Relaxed structures from a DFT study of these cases:
- an O vacancy with added F near the interface of amorphous HfO2 on amorphous InGaZnO4
- an O vacancy near the interface of amorphous HfO2 on amorphous InGaZnO4

They can include metastable forms and reference structures, such as a clean host or a free molecule. Learned potentials proposed many of the starting structures, and made any amorphous part.

A periodic cell (Ga20Hf40In20O159Zn20, charge +2), relaxed in r2SCAN:
259
Lattice="11 0 0 0 11 0 0 0 26.3517" pbc="T T T"
O 7.842 1.046 0.051
O 6.05 8.405 0.122
In 1.731 9.322 0.232
O 5.184 0.08 0.454
O 4.385 5.725 0.465
Ga 0.878 4.386 0.711
O 3.435 8.274 0.708
In 9.476 2.202 0.862
O 10.371 5.62 0.879
Zn 5.252 2.02 0.99
O 0.222 7.983 1.133
O 7.625 9.785 1.549
Zn 7 7.559 1.63
O 7.212 5.473 1.696
In 4.839 9.583 1.837
O 0.748 10.327 1.84
In 1.892 1.074 1.879
In 9.702 9.597 1.858
O 0.853 2.928 2.02
O 1.855 5.438 1.968
Zn 7.279 0.605 2.077
O 3.676 2.172 2.173
Ga 9.024 5.543 2.241
O 6.657 2.435 2.345
In 3.668 6.615 2.263
O 8.809 7.487 2.331
Ga 0.676 6.817 2.502
O 9.268 0.882 2.626
O 9.246 3.687 2.641
Zn 2.876 3.785 2.834
Zn 6.204 4.226 2.808
O 5.388 7.78 2.82
O 3.205 10.49 2.821
O 1.99 7.867 3.207
O 4.515 4.806 3.391
O 5.846 10.894 3.401
Ga 1.603 9.678 3.547
Zn 4.237 0.99 3.694
O 10.475 5.958 3.653
Zn 8.148 2.5 3.847
In 0.11 3.874 3.804
O 10.363 9.33 3.93
O 1.234 0.689 4.082
In 9.15 7.634 4.527
In 10.204 0.418 4.571
O 2 4.078 4.602
O 7.678 6.023 4.603
In 5.852 7.22 4.799
Ga 6.854 10.409 4.827
O 3.755 6.75 4.863
O 7.335 8.696 5.008
O 6.8 3.291 5.07
O 8.185 0.697 5.231
O 10.196 2.642 5.184
O 3.771 1.824 5.381
In 3.808 4.676 5.437
O 2.119 9.526 5.39
Ga 7.277 4.83 5.949
Ga 3.005 8.021 5.896
In 2.057 0.666 6.062
Zn 5.493 2.136 6.055
O 5.98 0.087 6.324
O 5.622 5.577 6.379
O 9.92 7.551 6.495
O 10.985 10.758 6.477
O 4.721 8.458 6.651
Zn 0.414 8.83 6.713
Ga 10.64 3.032 6.926
Ga 7.787 0.978 7.083
O 1.822 7.413 7.157
O 0.084 4.764 7.332
O 8.374 4.896 7.432
Zn 1.81 5.566 7.439
Ga 4.867 10.124 7.427
O 3.299 4.38 7.51
O 1.039 1.939 7.597
Ga 9.789 6.101 7.566
O 6.499 2.223 7.721
O 3.158 10.754 7.714
O 9.225 2.154 7.771
Zn 5.301 6.946 7.777
O 8.479 10.61 8.113
In 10.462 0.375 8.417
O 6.972 7.302 8.66
O 0.682 9.508 8.813
In 7.835 3.435 8.966
O 5.706 10.378 9.033
Zn 2.154 2.203 9.106
Ga 4.374 4.437 9.078
In 7.531 9.167 9.207
O 4.188 6.335 9.274
O 10.265 6.668 9.315
Ga 2.448 9.99 9.278
Zn 5.557 1.329 9.359
O 4.025 2.656 9.552
O 6.141 4.541 9.724
Ga 10.923 8.328 10.027
O 3.686 8.895 10.099
O 2.254 0.472 10.3
O 7.265 1.841 10.272
O 10.236 0.961 10.372
O 9.142 3.925 10.536
In 6.335 6.537 10.529
O 9.304 9.092 10.545
Ga 9.584 5.686 10.745
Ga 3.194 7.154 10.716
O 1.562 2.769 10.928
O 1.385 7.828 11.062
O 6.578 8.843 11.117
In 8.472 0.479 11.247
O 2.873 5.285 11.216
Ga 4.99 9.864 11.16
O 5.148 0.719 11.364
O 8.163 6.483 11.51
Zn 0.741 0.646 11.584
In 3.448 1.884 11.62
Ga 1.409 4.348 11.739
Zn 6.255 2.582 11.813
O 10.877 5.276 11.985
O 4.794 6.763 11.996
In 9.5 3.189 12.498
O 4.717 3.482 12.495
In 8.53 8.388 12.457
O 0.357 9.979 12.551
Ga 4.041 5.191 12.707
O 4.294 9.42 12.823
O 7.738 2.093 12.949
Ga 1.051 8.338 12.967
O 8.261 10.507 13.009
O 10.755 1.653 13.155
O 2.607 1.012 13.314
O 10.371 7.53 13.423
O 2.017 6.73 13.451
Zn 5.497 8.096 13.498
O 1.477 3.977 13.576
Zn 10.246 10.723 13.903
O 7.292 7.845 13.969
O 9.665 4.375 14.143
Hf 0.16 5.76 14.14
Zn 3.285 10.325 14.139
Hf 1.411 2.143 14.452
O 4.231 5.468 14.545
Hf 7.412 0.877 14.672
O 1.873 8.849 14.752
O 5.664 2.255 15.152
Zn 8.214 6.917 15.296
Hf 2.963 7.126 15.265
O 7.309 5.062 15.432
O 4.726 8.124 15.361
O 8.961 10.808 15.425
O 0.642 0.279 15.493
Hf 5.564 4.221 15.454
O 8.433 2.274 15.72
O 6.049 10.791 15.74
O 1.499 5.721 15.806
O 2.864 2.618 15.855
O 9.954 6.135 15.889
O 0.127 2.737 15.976
O 3.324 10.704 16.048
Hf 9.161 4.158 16.174
Hf 10.003 1.102 16.583
Hf 4.483 1.243 16.551
Hf 1.337 9.736 16.694
O 7.582 8.026 16.846
Hf 5.83 9.012 16.791
O 2.403 7.841 17.147
O 10.789 8.293 17.137
O 5.327 4.332 17.367
Hf 1.706 3.339 17.489
Hf 0.558 6.45 17.494
O 10.817 4.396 17.575
O 8.22 4.673 17.893
O 10.443 10.619 17.893
O 5.127 7.4 17.956
O 5.801 1.467 18.053
Hf 9.053 8.794 18.204
O 9.316 2.059 18.267
O 3.412 2.264 18.268
Hf 6.684 6.075 18.338
O 2.232 10.288 18.346
O 2.044 5.154 18.538
O 5.07 9.914 18.503
O 7.917 10.408 18.562
O 0.967 2.01 18.703
Hf 3.507 8.505 19.041
Hf 5.137 3.179 19.195
O 8.052 7.245 19.228
Hf 9.789 3.87 19.298
O 10.531 6.107 19.319
Hf 9.616 0.529 19.648
Hf 2.501 0.845 19.706
O 1.606 7.767 19.663
Hf 6.269 0.244 19.771
O 5.768 5.238 19.806
O 9.954 8.841 20.014
O 6.786 2.487 20.17
O 4.503 1.268 20.374
Hf 1.366 5.782 20.404
O 8.537 4.832 20.498
O 0.431 0.182 20.617
O 2.944 9.918 20.617
O 0.381 4.062 20.718
O 4.209 7.577 20.669
O 9.611 2.291 20.768
O 4.077 3.81 20.818
O 8.084 0.18 20.927
Hf 9.236 6.728 20.942
Hf 0.748 9.132 21.073
O 2.212 1.988 21.408
O 5.95 9.924 21.438
Hf 7.515 3.534 21.736
Hf 4.629 5.698 21.664
O 0.153 7.019 21.758
Hf 0.328 2.267 21.887
O 7.864 7.838 21.872
O 2.514 5.92 22.02
Hf 4.081 2.325 22.346
O 6.492 5.188 22.322
Hf 4.146 9.213 22.274
Hf 7.868 9.79 22.412
O 2.054 8.687 22.609
O 10.056 9.544 22.574
O 3.996 0.208 22.84
O 6.126 2.416 22.858
O 8.952 5.655 22.853
O 5.064 7.382 23.1
O 4.13 4.286 23.244
O 8.666 2.921 23.285
O 0.561 0.837 23.45
O 0.376 3.42 23.524
Hf 1.513 6.967 23.49
Hf 7.229 6.725 23.566
O 8.496 0.116 24.01
O 7.232 8.763 24.125
O 3.228 2.102 24.295
Hf 9.669 4.437 24.366
Hf 10.371 10.43 24.384
O 6.099 0.299 24.545
O 3.927 9.258 24.526
Hf 7.253 2.008 24.591
O 0.073 6.03 24.617
O 2.939 6.347 24.728
Hf 4.101 0.236 24.872
O 5.875 5.843 24.899
O 0.595 8.63 24.894
Hf 1.18 2.073 25.005
Hf 4.009 4.363 25.217
O 8.474 6.33 25.266
Hf 4.568 7.423 25.356
O 5.563 3.043 25.708
O 8.24 3.592 25.663
Hf 7.243 10.03 25.796
O 10.765 0.826 25.924
O 10.746 3.362 25.941
Hf 10.14 7.288 25.889
O 9.282 9.257 25.917
O 2.258 3.7 26.01
O 2.357 0.391 26.108
Zn 6.914 4.906 26.235

A periodic cell (Ga20Hf40In20O159Zn20, charge +2), relaxed in r2SCAN:
259
Lattice="11 0 0 0 11 0 0 0 26.3517" pbc="T T T"
O 7.851 1.038 0.058
O 6.047 8.402 0.122
In 1.73 9.322 0.227
O 5.187 0.083 0.461
O 4.383 5.719 0.453
Ga 0.879 4.377 0.713
O 3.433 8.271 0.699
In 9.486 2.188 0.863
O 10.373 5.614 0.868
Zn 5.243 2.021 0.987
O 0.218 7.977 1.132
O 7.632 9.776 1.548
Zn 6.992 7.538 1.617
O 7.208 5.46 1.677
In 4.841 9.576 1.829
O 0.748 10.32 1.846
In 1.895 1.067 1.879
In 9.704 9.575 1.857
O 0.848 2.917 2.022
O 1.851 5.427 1.975
Zn 7.272 0.596 2.069
O 3.674 2.172 2.182
Ga 9.021 5.534 2.224
In 3.663 6.611 2.237
O 6.645 2.429 2.349
O 8.798 7.472 2.334
Ga 0.676 6.814 2.502
O 9.257 0.891 2.642
O 9.247 3.686 2.636
Zn 2.879 3.784 2.844
Zn 6.197 4.223 2.8
O 5.38 7.767 2.816
O 3.21 10.484 2.821
O 1.997 7.858 3.2
O 4.517 4.816 3.403
O 5.851 10.881 3.407
Ga 1.616 9.668 3.549
Zn 4.244 0.983 3.693
O 10.474 5.954 3.651
Zn 8.148 2.485 3.828
In 0.107 3.87 3.803
O 10.351 9.317 3.935
O 1.234 0.672 4.087
In 9.141 7.618 4.526
In 10.204 0.406 4.574
O 1.997 4.067 4.611
O 7.667 6.006 4.595
In 5.841 7.199 4.789
Ga 6.854 10.391 4.834
O 3.747 6.747 4.9
O 7.323 8.674 5.021
O 6.81 3.265 5.071
O 8.189 0.673 5.243
O 10.202 2.639 5.19
O 3.771 1.811 5.385
In 3.799 4.672 5.45
O 2.122 9.512 5.398
Ga 7.276 4.81 5.938
Ga 3.01 8.02 5.938
Zn 5.497 2.122 6.049
In 2.055 0.655 6.063
O 5.983 0.075 6.334
O 5.626 5.556 6.39
O 9.913 7.538 6.5
O 10.985 10.752 6.488
O 4.727 8.448 6.687
Zn 0.4 8.825 6.714
Ga 10.64 3.032 6.93
Ga 7.791 0.971 7.086
O 1.812 7.42 7.192
O 0.079 4.763 7.363
O 8.368 4.887 7.425
Ga 4.869 10.12 7.442
O 3.288 4.376 7.526
Zn 1.805 5.569 7.454
O 1.037 1.934 7.601
Ga 9.775 6.096 7.579
O 6.499 2.216 7.721
O 3.158 10.75 7.72
O 9.226 2.15 7.777
Zn 5.346 6.932 7.783
O 8.483 10.607 8.126
In 10.462 0.38 8.431
O 7.015 7.28 8.692
O 0.664 9.506 8.83
In 7.828 3.439 8.959
O 5.713 10.374 9.048
Zn 2.169 2.203 9.092
Ga 4.376 4.445 9.086
In 7.541 9.168 9.218
O 4.2 6.343 9.269
O 10.209 6.674 9.343
Ga 2.437 9.982 9.275
Zn 5.562 1.331 9.357
O 4.034 2.658 9.559
O 6.143 4.55 9.746
Ga 10.92 8.321 10.046
O 3.687 8.897 10.09
O 2.245 0.464 10.296
O 7.253 1.861 10.276
O 10.214 0.944 10.397
O 9.144 3.926 10.518
In 6.345 6.548 10.553
O 9.291 9.044 10.576
Ga 3.197 7.16 10.703
Ga 9.57 5.682 10.773
O 1.567 2.757 10.914
O 1.393 7.834 11.068
O 6.582 8.821 11.117
Ga 4.996 9.861 11.149
O 2.874 5.282 11.201
In 8.441 0.512 11.281
O 5.161 0.717 11.362
Zn 0.741 0.635 11.591
In 3.453 1.866 11.608
Ga 1.416 4.334 11.715
O 8.135 6.367 11.687
Zn 6.251 2.59 11.831
O 10.89 5.255 11.968
O 4.784 6.767 11.984
In 9.539 3.177 12.472
O 4.709 3.478 12.528
In 8.569 8.464 12.518
O 0.294 9.968 12.549
Ga 4.035 5.199 12.692
O 4.298 9.43 12.812
O 7.761 2.093 12.936
Ga 1.032 8.341 12.978
O 8.208 10.517 13.035
O 10.774 1.669 13.16
O 2.59 0.983 13.277
O 10.373 7.487 13.389
O 2.002 6.736 13.464
Zn 5.496 8.109 13.489
O 1.429 3.969 13.563
Zn 7.965 5.969 13.897
O 7.281 7.703 13.914
Zn 10.289 10.761 13.946
O 9.433 4.575 13.997
Zn 3.287 10.312 14.148
Hf 0.225 5.735 14.15
Hf 1.463 2.131 14.472
O 4.192 5.483 14.513
Hf 7.433 0.89 14.697
O 1.842 8.864 14.741
O 5.651 2.176 15.142
O 7.178 4.859 15.276
Hf 2.962 7.151 15.279
O 4.723 8.126 15.327
Hf 5.389 4.128 15.444
O 9.012 10.848 15.432
O 0.694 0.337 15.496
O 8.478 2.303 15.704
O 2.946 2.663 15.82
O 1.607 5.659 15.824
O 6.098 10.769 15.763
O 0.132 2.824 15.895
O 10.123 6.008 15.88
O 3.332 10.693 16.046
Hf 9.117 4.229 16.167
Hf 4.525 1.184 16.589
Hf 10.045 1.168 16.591
Hf 1.286 9.732 16.722
Hf 5.816 8.992 16.795
O 7.48 7.979 16.968
O 2.363 7.861 17.137
O 10.763 8.258 17.122
O 5.291 4.34 17.351
Hf 0.53 6.407 17.447
Hf 1.744 3.369 17.471
O 10.813 4.338 17.628
O 8.169 4.719 17.823
O 10.48 10.613 17.826
O 5.033 7.421 17.957
O 5.857 1.492 18.062
Hf 9.015 8.763 18.158
O 9.303 2.008 18.289
O 3.441 2.264 18.255
Hf 6.693 6.167 18.28
O 2.229 10.283 18.345
O 2.049 5.15 18.54
O 5.061 9.96 18.49
O 0.987 1.99 18.616
O 7.931 10.406 18.552
Hf 3.497 8.523 19.038
Hf 5.174 3.214 19.184
Hf 9.81 3.788 19.315
O 10.539 6.138 19.309
O 8.073 7.239 19.276
Hf 9.643 0.43 19.646
Hf 2.523 0.85 19.696
O 1.625 7.785 19.694
Hf 6.29 0.259 19.765
O 5.769 5.298 19.761
O 9.962 8.992 19.966
O 6.805 2.523 20.19
O 4.528 1.281 20.372
Hf 1.354 5.79 20.381
O 8.546 4.787 20.459
O 0.488 0.197 20.613
O 2.965 9.944 20.619
O 0.375 4.05 20.708
O 4.222 7.611 20.678
O 9.661 2.22 20.762
O 4.106 3.826 20.801
O 8.088 0.176 20.925
Hf 9.234 6.664 20.943
Hf 0.752 9.145 21.064
O 2.235 2.013 21.385
O 5.966 9.919 21.442
Hf 4.633 5.72 21.622
Hf 7.524 3.558 21.763
O 0.133 7.026 21.751
Hf 0.35 2.239 21.888
O 7.916 7.826 21.892
O 2.512 5.925 21.993
Hf 4.098 2.337 22.332
O 6.484 5.209 22.298
Hf 4.157 9.222 22.266
Hf 7.878 9.783 22.405
O 2.06 8.688 22.604
O 10.072 9.562 22.568
O 4.007 0.223 22.839
O 8.927 5.577 22.826
O 6.137 2.431 22.878
O 5.071 7.387 23.102
O 4.13 4.294 23.224
O 8.689 2.888 23.284
O 0.589 0.822 23.454
O 0.387 3.405 23.526
Hf 1.519 6.965 23.467
Hf 7.226 6.722 23.565
O 8.5 0.107 24.014
O 7.228 8.76 24.122
O 3.245 2.119 24.299
Hf 9.679 4.417 24.363
Hf 10.382 10.424 24.382
O 3.932 9.264 24.525
O 6.105 0.297 24.552
Hf 7.276 1.991 24.585
O 0.073 6.025 24.591
O 2.939 6.345 24.716
Hf 4.109 0.241 24.867
O 5.877 5.837 24.893
O 0.599 8.628 24.892
Hf 1.191 2.071 25.006
Hf 4.002 4.355 25.193
O 8.487 6.332 25.237
Hf 4.568 7.421 25.338
O 5.57 3.059 25.72
O 8.245 3.584 25.655
Hf 7.25 10.02 25.792
O 10.772 0.819 25.924
O 10.751 3.351 25.944
Hf 10.149 7.279 25.872
O 9.286 9.247 25.912
O 2.258 3.699 26.012
O 2.365 0.393 26.111
Zn 6.877 4.855 26.23

A periodic cell (Ga20Hf40In20O159Zn20, charge +2), relaxed in r2SCAN:
259
Lattice="11 0 0 0 11 0 0 0 26.3517" pbc="T T T"
O 7.858 1.035 0.053
O 6.048 8.403 0.121
In 1.73 9.325 0.229
O 5.188 0.086 0.463
O 4.38 5.718 0.452
Ga 0.88 4.372 0.721
O 3.432 8.27 0.697
In 9.489 2.184 0.865
O 10.377 5.615 0.867
Zn 5.237 2.025 0.989
O 0.216 7.978 1.133
O 7.635 9.776 1.546
Zn 6.987 7.526 1.612
O 7.203 5.451 1.677
In 4.842 9.573 1.826
O 0.747 10.319 1.849
In 1.895 1.065 1.882
In 9.704 9.572 1.857
O 0.85 2.913 2.031
O 1.849 5.42 1.988
Zn 7.268 0.595 2.059
O 3.673 2.17 2.191
Ga 9.018 5.531 2.217
In 3.66 6.605 2.235
O 6.652 2.431 2.333
O 8.793 7.467 2.329
Ga 0.673 6.813 2.502
O 9.255 0.894 2.646
O 9.252 3.687 2.634
Zn 6.198 4.216 2.819
O 5.374 7.762 2.814
O 3.211 10.478 2.823
Zn 2.884 3.78 2.868
O 1.998 7.856 3.198
O 4.517 4.816 3.421
O 5.85 10.88 3.4
Ga 1.621 9.664 3.555
Zn 4.239 0.974 3.698
O 10.472 5.955 3.652
Zn 8.156 2.47 3.813
In 0.107 3.874 3.808
O 10.344 9.312 3.936
O 1.237 0.657 4.095
In 9.135 7.615 4.523
In 10.205 0.399 4.579
O 1.995 4.064 4.632
O 7.66 6.004 4.585
In 5.83 7.192 4.786
Ga 6.855 10.386 4.824
O 3.737 6.739 4.913
O 6.81 3.259 5.043
O 7.315 8.666 5.018
O 8.189 0.664 5.242
O 10.209 2.628 5.187
O 3.762 1.809 5.386
O 2.118 9.498 5.409
In 3.791 4.671 5.48
Ga 7.273 4.798 5.916
Zn 5.494 2.119 6.033
Ga 3.006 8.008 5.96
In 2.052 0.645 6.075
O 5.973 0.072 6.316
O 5.629 5.541 6.391
O 9.909 7.532 6.499
O 10.983 10.751 6.498
O 4.732 8.428 6.694
Zn 0.394 8.821 6.72
Ga 10.647 3.012 6.929
Ga 7.779 0.958 7.083
O 1.807 7.412 7.215
O 0.064 4.751 7.349
O 8.349 4.891 7.416
Ga 4.876 10.107 7.433
Zn 1.786 5.558 7.473
O 1.039 1.924 7.619
O 3.293 4.403 7.58
Ga 9.768 6.089 7.577
O 6.491 2.22 7.699
O 3.166 10.742 7.723
O 9.222 2.14 7.77
Zn 5.385 6.92 7.785
O 8.477 10.59 8.114
In 10.443 0.368 8.447
O 7.048 7.235 8.72
O 0.659 9.499 8.83
In 7.829 3.447 8.924
O 5.742 10.348 9.02
Zn 2.166 2.174 9.12
Ga 4.342 4.45 9.182
In 7.554 9.144 9.222
O 4.283 6.35 9.309
O 10.228 6.646 9.337
Ga 2.434 9.976 9.276
Zn 5.54 1.301 9.354
O 4.027 2.648 9.583
O 6.13 4.479 9.932
Ga 10.929 8.298 10.039
O 3.688 8.887 10.075
O 7.205 1.909 10.227
O 2.233 0.446 10.307
O 10.152 0.927 10.412
O 9.122 3.931 10.511
In 6.33 6.557 10.595
O 9.296 8.991 10.566
Ga 3.206 7.163 10.713
Ga 9.559 5.684 10.774
O 1.571 2.72 10.943
O 2.87 5.26 11.143
O 1.403 7.834 11.069
O 6.569 8.793 11.117
Ga 4.983 9.837 11.152
In 8.338 0.603 11.291
O 5.159 0.669 11.314
Zn 0.712 0.648 11.576
In 3.499 1.846 11.641
Zn 6.295 2.945 11.661
Ga 1.412 4.316 11.697
O 8.136 6.361 11.713
O 10.889 5.24 11.96
O 4.743 6.772 12.014
In 9.535 3.196 12.477
O 4.686 3.523 12.547
In 8.579 8.496 12.511
O 0.285 9.972 12.546
Ga 3.948 5.226 12.732
O 4.282 9.417 12.819
O 7.698 2.182 12.872
Ga 1.047 8.35 12.973
O 8.159 10.557 13.011
O 10.766 1.685 13.162
O 2.603 0.991 13.3
O 2.042 6.729 13.445
O 10.393 7.488 13.382
Zn 5.503 8.12 13.503
O 1.459 3.983 13.555
Zn 7.984 6 13.897
O 7.298 7.74 13.914
Zn 10.278 10.776 13.931
O 9.452 4.59 14.001
Hf 0.238 5.745 14.146
Zn 3.293 10.317 14.156
Hf 1.457 2.14 14.471
O 4.192 5.502 14.548
Hf 7.394 0.929 14.654
O 1.839 8.861 14.735
O 5.631 2.194 15.14
O 7.193 4.89 15.269
Hf 2.973 7.171 15.289
O 4.733 8.149 15.34
Hf 5.41 4.15 15.439
O 8.978 10.871 15.389
O 0.677 0.344 15.485
O 8.456 2.325 15.669
O 6.09 10.792 15.749
O 2.923 2.661 15.832
O 1.61 5.683 15.818
O 0.114 2.829 15.892
O 10.13 6.021 15.877
O 3.319 10.704 16.052
Hf 9.129 4.239 16.163
Hf 4.516 1.197 16.59
Hf 10.013 1.17 16.56
Hf 1.283 9.751 16.722
Hf 5.832 9.016 16.802
O 7.485 7.98 16.966
O 2.366 7.879 17.141
O 10.766 8.27 17.121
O 5.306 4.353 17.348
Hf 0.534 6.421 17.445
Hf 1.74 3.375 17.481
O 10.82 4.351 17.625
O 8.177 4.729 17.818
O 10.475 10.629 17.803
O 5.043 7.441 17.96
O 5.857 1.506 18.059
Hf 9.017 8.768 18.157
O 9.301 2.017 18.268
O 3.441 2.274 18.26
Hf 6.698 6.178 18.276
O 2.218 10.3 18.351
O 2.053 5.16 18.539
O 5.057 9.98 18.488
O 7.924 10.409 18.533
O 0.986 2.017 18.649
Hf 3.499 8.537 19.037
Hf 5.18 3.226 19.183
Hf 9.812 3.788 19.306
O 10.54 6.154 19.306
O 8.079 7.247 19.279
Hf 9.653 0.434 19.633
Hf 2.527 0.862 19.703
O 1.627 7.796 19.696
Hf 6.294 0.273 19.762
O 5.77 5.311 19.757
O 9.969 9.033 19.954
O 6.808 2.531 20.191
O 4.532 1.29 20.375
O 8.546 4.786 20.45
Hf 1.354 5.8 20.378
O 0.493 0.209 20.616
O 2.969 9.954 20.619
O 9.666 2.222 20.748
O 0.367 4.066 20.713
O 4.224 7.621 20.676
O 4.112 3.833 20.801
O 8.096 0.176 20.911
Hf 9.235 6.654 20.944
Hf 0.754 9.157 21.064
O 2.238 2.025 21.393
O 5.972 9.927 21.44
Hf 4.635 5.729 21.618
O 0.131 7.035 21.749
Hf 7.529 3.566 21.766
Hf 0.349 2.247 21.885
O 7.927 7.826 21.893
O 2.514 5.933 21.99
Hf 4.103 2.345 22.334
O 6.484 5.215 22.295
Hf 4.161 9.229 22.265
Hf 7.885 9.786 22.396
O 2.064 8.695 22.603
O 10.078 9.566 22.565
O 4.01 0.23 22.841
O 8.924 5.565 22.821
O 6.144 2.438 22.88
O 5.072 7.391 23.101
O 4.131 4.3 23.222
O 8.7 2.884 23.278
O 0.59 0.827 23.453
O 0.391 3.409 23.529
Hf 1.52 6.971 23.464
Hf 7.226 6.725 23.567
O 8.502 0.11 24.006
O 7.23 8.765 24.117
O 3.25 2.126 24.303
Hf 9.682 4.417 24.363
Hf 10.385 10.427 24.38
O 3.937 9.268 24.524
O 6.108 0.301 24.553
Hf 7.287 1.988 24.58
O 0.074 6.028 24.585
O 2.938 6.348 24.714
Hf 4.112 0.244 24.869
O 5.88 5.841 24.895
O 0.603 8.631 24.891
Hf 1.192 2.073 25.006
Hf 3.998 4.355 25.191
O 8.493 6.337 25.23
Hf 4.567 7.422 25.336
O 8.244 3.585 25.647
O 5.569 3.066 25.725
Hf 7.252 10.019 25.789
O 10.776 0.818 25.924
O 10.751 3.35 25.948
Hf 10.151 7.281 25.869
O 9.288 9.248 25.907
O 2.256 3.701 26.015
O 2.368 0.394 26.113
Zn 6.858 4.834 26.235
